Relaxed structures: F-43m BN(111)A on C2/c ZnSiO3(100)

8 cells of BN(111)A on 1 of ZnSiO3(100), with [10-1] along [001]; the film is strained by +3.5% and +3.0% in the plane and −0.4% along its normal. The learned potential PET-MAD placed the film on the substrate, for up to three pairs of terminations. DFT then relaxed up to 6 Å on each side of the interface, with the rest of the substrate held and the rest of the film rigid, and the same atoms of each slab alone.

The interface (B72N72O48Si16Zn16), relaxed in r2SCAN+rVV10:
224
Lattice="5.2836 0 0 0 9.1084 0 0 0 50.4" pbc="T T F"
Zn 5.172 0.915 7.318
O 0.855 2.437 7.65
O 3.457 6.562 7.61
Zn 0.038 6.565 7.65
O 3.376 0.818 7.794
O 0.697 8.326 7.85
O 4.047 4.088 7.936
O 1.326 5.003 7.896
Si 2.955 5.248 8.349
Si 0.297 3.71 8.377
Si 3.31 0.793 9.375
Si 0.705 8.4 9.489
O 4.833 0.364 9.943
O 0.362 3.775 10.014
O 2.956 5.303 9.99
O 0.28 6.927 10.047
O 2.199 8.814 9.954
O 2.929 2.171 10.139
Zn 1.35 2.385 11.148
Zn 3.999 3.555 11.15
Zn 3.976 6.663 11.119
Zn 1.368 5.464 11.188
O 5.099 2.204 12.266
O 2.351 3.783 12.282
O 4.993 5.326 12.282
O 2.457 6.904 12.266
O 3.324 0.255 12.453
O 0.682 8.853 12.453
Si 4.79 0.774 12.946
Si 2.149 8.335 12.946
Si 2.346 3.781 13.914
Si 4.987 5.328 13.914
O 3.812 4.299 14.406
O 1.171 4.809 14.406
O 4.785 0.771 14.577
O 2.037 2.35 14.594
O 4.679 6.758 14.594
O 2.143 8.337 14.577
Zn 3.119 0.946 15.696
Zn 0.477 2.155 15.696
Zn 3.119 6.954 15.696
Zn 0.477 8.162 15.696
O 1.452 0.771 16.816
O 4.2 2.35 16.799
O 1.559 6.758 16.799
O 4.094 8.337 16.816
O 2.425 4.299 16.986
O 5.067 4.809 16.986
Si 3.892 3.781 17.479
Si 1.25 5.328 17.479
Si 1.447 0.774 18.447
Si 4.089 8.335 18.447
O 2.913 0.255 18.94
O 0.272 8.853 18.94
O 1.082 2.206 19.044
O 3.902 3.786 19.108
O 1.236 5.38 19.131
O 3.738 6.934 19.155
Zn 2.207 3.538 20.076
Zn 4.848 5.558 20.142
Zn 4.817 2.244 20.245
Zn 2.186 6.802 20.342
O 3.154 2.231 21.273
O 0.695 3.491 21.286
O 3.319 5.47 21.337
O 0.71 7.187 21.476
O 4.774 0.454 21.71
Si 3.38 1.111 22.411
Si 0.582 8.525 22.403
O 2.175 9.071 22.492
Si 0.837 3.447 22.885
Si 3.396 5.206 22.92
O 4.736 4.305 23.213
O 2.079 4.38 23.377
O 3.584 1.743 23.846
O 0.912 2.13 23.794
O 3.5 6.463 23.896
O 0.004 8.435 23.886
Zn 2.311 8.654 24.818
Zn 4.901 4.125 25.119
B 3.544 1.802 25.321
B 1 1.896 25.338
B 3.672 6.484 25.37
B 5.019 8.596 25.363
B 2.269 4.073 25.695
B 0.949 6.423 25.742
N 4.952 1.081 25.822
N 2.256 1.179 25.828
N 3.745 7.892 25.849
N 1.067 3.32 25.933
N 3.466 3.284 25.881
N 2.27 5.624 25.905
N 4.942 5.795 25.899
N 0.944 7.838 25.939
B 2.282 1.079 27.386
B 4.938 1.074 27.4
B 3.64 7.941 27.403
B 0.97 3.35 27.474
B 3.604 3.334 27.45
B 2.306 5.653 27.504
B 4.927 5.666 27.475
B 1.001 7.93 27.471
N 0.978 0.328 27.946
N 3.615 0.33 27.927
N 4.933 2.6 27.944
N 2.292 2.598 27.99
N 0.971 4.888 27.973
N 3.617 4.882 27.956
N 2.314 7.164 27.965
N 4.943 7.167 27.994
B 0.976 0.331 29.523
B 3.618 0.331 29.523
B 2.297 2.608 29.523
B 4.939 2.608 29.523
B 0.976 4.885 29.523
B 3.618 4.885 29.523
B 2.297 7.162 29.523
B 4.939 7.162 29.523
N 0.976 1.848 30.04
N 3.617 1.848 30.04
N 2.297 4.125 30.04
N 4.938 4.125 30.04
N 0.976 6.402 30.04
N 3.617 6.402 30.04
N 2.297 8.68 30.04
N 4.938 8.68 30.04
B 0.976 1.849 31.599
B 3.618 1.849 31.599
B 2.297 4.126 31.599
B 4.939 4.126 31.599
B 0.976 6.403 31.599
B 3.618 6.403 31.599
B 2.297 8.68 31.599
B 4.939 8.68 31.599
N 2.297 1.089 32.117
N 4.938 1.089 32.117
N 0.976 3.366 32.117
N 3.617 3.366 32.117
N 2.297 5.643 32.117
N 4.938 5.643 32.117
N 0.976 7.92 32.117
N 3.617 7.92 32.117
B 2.297 1.089 33.676
B 4.939 1.089 33.676
B 0.976 3.367 33.676
B 3.618 3.367 33.676
B 2.297 5.644 33.676
B 4.939 5.644 33.676
B 0.976 7.921 33.676
B 3.618 7.921 33.676
N 0.976 0.33 34.193
N 3.617 0.33 34.193
N 2.297 2.607 34.193
N 4.938 2.607 34.193
N 0.976 4.884 34.193
N 3.617 4.884 34.193
N 2.297 7.161 34.193
N 4.938 7.161 34.193
B 0.976 0.331 35.752
B 3.618 0.331 35.752
B 2.297 2.608 35.752
B 4.939 2.608 35.752
B 0.976 4.885 35.752
B 3.618 4.885 35.752
B 2.297 7.162 35.752
B 4.939 7.162 35.752
N 0.976 1.848 36.27
N 3.617 1.848 36.27
N 2.297 4.125 36.27
N 4.938 4.125 36.27
N 0.976 6.402 36.27
N 3.617 6.402 36.27
N 2.297 8.68 36.27
N 4.938 8.68 36.27
B 0.976 1.849 37.828
B 3.618 1.849 37.828
B 2.297 4.126 37.828
B 4.939 4.126 37.828
B 0.976 6.403 37.828
B 3.618 6.403 37.828
B 2.297 8.68 37.828
B 4.939 8.68 37.828
N 2.297 1.089 38.346
N 4.938 1.089 38.346
N 0.976 3.366 38.346
N 3.617 3.366 38.346
N 2.297 5.643 38.346
N 4.938 5.643 38.346
N 0.976 7.92 38.346
N 3.617 7.92 38.346
B 2.26 1.079 39.884
B 4.914 1.1 39.923
B 3.604 3.344 39.907
B 0.915 3.387 39.919
B 4.902 5.633 39.884
B 2.272 5.654 39.923
B 0.962 7.898 39.907
B 3.557 7.941 39.919
N 0.949 0.322 40.391
N 3.579 0.352 40.379
N 2.238 2.599 40.395
N 0.937 4.906 40.379
N 3.59 4.876 40.391
N 4.88 7.154 40.395
N 4.914 2.597 40.486
N 2.272 7.151 40.486
B 0.86 0.287 41.935
B 2.307 2.779 41.921
B 3.502 4.841 41.935
B 4.949 7.334 41.921
B 3.659 0.349 41.95
B 1.017 4.904 41.95
B 4.907 2.68 42.314
B 2.265 7.234 42.314
N 2.272 4.156 42.397
N 4.914 8.71 42.397
N 3.517 1.886 42.53
N 4.884 4.258 42.518
N 0.875 6.44 42.53
N 2.242 8.813 42.518
N 1.003 1.802 42.591
N 3.645 6.356 42.591
B 2.219 1.167 43.093
B 4.861 5.721 43.093
